Relaxed surfaces of Nb5C4 (I4/m)

Miller indices refer to the conventional cell with roughly a = 7.0 Å, c = 4.5 Å. A slab's termination, or an adsorbate's site, needn't be the most stable one. Unless it was free, the lattice is the bulk crystal's, which may come from another functional.

A (001) slab (16 C and 20 Nb atoms), relaxed in RPBE:
36
Lattice="7.0622 0 0 0 7.0622 0 0 0 21.5726" pbc="T T F"
C 4.932 0.736 7.309
C 0.736 2.13 7.309
C 6.326 4.932 7.309
C 2.13 6.326 7.309
Nb 0 0 7.457
Nb 2.736 1.296 7.533
Nb 5.766 2.736 7.533
Nb 1.296 4.326 7.533
Nb 4.326 5.766 7.533
C 2.839 1.403 9.647
C 5.66 2.839 9.647
C 1.403 4.223 9.647
C 4.223 5.66 9.647
Nb 4.906 0.743 9.697
Nb 0.743 2.156 9.697
Nb 3.531 3.531 9.652
Nb 6.32 4.906 9.697
Nb 2.156 6.32 9.697
Nb 0 0 11.92
C 4.934 0.692 11.925
Nb 2.788 1.375 11.876
C 0.692 2.128 11.925
Nb 5.687 2.788 11.876
Nb 1.375 4.274 11.876
C 6.37 4.934 11.925
Nb 4.274 5.687 11.876
C 2.128 6.37 11.925
Nb 4.827 0.795 14.04
Nb 0.795 2.235 14.04
Nb 6.267 4.827 14.04
Nb 2.235 6.267 14.04
Nb 3.531 3.531 14.116
C 2.795 1.401 14.264
C 5.661 2.795 14.264
C 1.401 4.267 14.264
C 4.267 5.661 14.264

A (001) slab with N added as an adsorbate (16 C, 1 N and 20 Nb atoms), relaxed in RPBE with the first 18 atoms held:
37
Lattice="7.0622 0 0 0 7.0622 0 0 0 21.5726" pbc="T T F"
C 4.932 0.736 6.059
C 0.736 2.13 6.059
C 6.326 4.932 6.059
C 2.13 6.326 6.059
Nb 0 0 6.207
Nb 2.736 1.296 6.283
Nb 5.766 2.736 6.283
Nb 1.296 4.326 6.283
Nb 4.326 5.766 6.283
Nb 4.906 0.743 8.447
C 2.839 1.403 8.397
Nb 0.743 2.156 8.447
C 5.66 2.839 8.397
Nb 3.531 3.531 8.402
C 1.403 4.223 8.397
Nb 6.32 4.906 8.447
C 4.223 5.66 8.397
Nb 2.156 6.32 8.447
Nb 2.811 1.39 10.618
Nb 5.673 2.811 10.618
Nb 1.39 4.251 10.618
Nb 4.251 5.673 10.618
Nb 0 0 10.72
C 4.933 0.696 10.669
C 0.696 2.129 10.669
C 6.366 4.933 10.669
C 2.13 6.367 10.669
Nb 4.903 0.771 12.764
Nb 0.771 2.158 12.764
Nb 3.529 3.531 12.834
Nb 6.292 4.902 12.763
Nb 2.16 6.292 12.764
N 0 0 12.857
C 2.818 1.416 12.984
C 5.646 2.82 12.983
C 1.415 4.244 12.985
C 4.242 5.647 12.983
